Relaxed structures: F-43m AlSb(110) on I41/amd ZrSiO4(100)

3 cells of AlSb(110) on 2 of ZrSiO4(100), with [001] along [001]; the film is strained by +1.0% and −2.9% in the plane and +1.0% along its normal. The learned potential PET-MAD placed the film on the substrate, for up to three pairs of terminations. DFT then relaxed up to 6 Å on each side of the interface, with the rest of the substrate held and the rest of the film rigid, and the same atoms of each slab alone.

The strained slab of F-43m AlSb(110) alone (33 Al and 33 Sb atoms), relaxed in r2SCAN+rVV10:
66
Lattice="5.9897 0 0 0 13.211 0 0 0 35.84" pbc="T T F"
Sb 4.942 3.828 6.641
Sb 4.943 8.232 6.641
Sb 4.943 12.635 6.641
Al 3.7 1.627 7.433
Al 3.7 6.03 7.433
Al 3.7 10.434 7.433
Al 0.196 3.827 9.016
Al 0.196 8.231 9.017
Al 0.196 12.634 9.017
Sb 1.709 1.626 9.151
Sb 1.709 6.029 9.151
Sb 1.709 10.433 9.152
Al 3.239 1.623 11.34
Sb 4.747 3.825 11.288
Al 3.239 6.027 11.34
Sb 4.747 8.228 11.288
Al 3.239 10.43 11.34
Sb 4.746 12.632 11.288
Sb 1.726 1.617 13.515
Al 0.229 3.819 13.515
Sb 1.726 6.021 13.515
Al 0.229 8.223 13.515
Sb 1.726 10.425 13.515
Al 0.229 12.626 13.515
Al 3.223 1.617 15.717
Sb 4.721 3.819 15.717
Al 3.223 6.021 15.717
Sb 4.721 8.223 15.717
Al 3.223 10.425 15.717
Sb 4.721 12.626 15.717
Sb 1.726 1.617 17.92
Al 0.229 3.819 17.92
Sb 1.726 6.021 17.92
Al 0.229 8.223 17.92
Sb 1.726 10.425 17.92
Al 0.229 12.626 17.92
Al 3.223 1.617 20.122
Sb 4.721 3.819 20.122
Al 3.223 6.021 20.122
Sb 4.721 8.223 20.122
Al 3.223 10.425 20.122
Sb 4.721 12.626 20.122
Sb 1.726 1.617 22.325
Al 0.229 3.819 22.325
Sb 1.726 6.021 22.325
Al 0.229 8.223 22.325
Sb 1.726 10.425 22.325
Al 0.229 12.626 22.325
Al 3.245 1.626 24.5
Al 3.245 6.03 24.5
Al 3.245 10.433 24.5
Sb 4.749 3.828 24.55
Sb 4.749 8.232 24.55
Sb 4.749 12.635 24.55
Sb 1.711 1.633 26.679
Sb 1.711 6.036 26.679
Sb 1.711 10.44 26.679
Al 0.201 3.835 26.828
Al 0.201 8.239 26.828
Al 0.201 12.642 26.828
Al 3.707 1.631 28.391
Al 3.707 6.035 28.391
Al 3.707 10.439 28.391
Sb 4.934 3.833 29.188
Sb 4.934 8.236 29.188
Sb 4.934 12.64 29.188
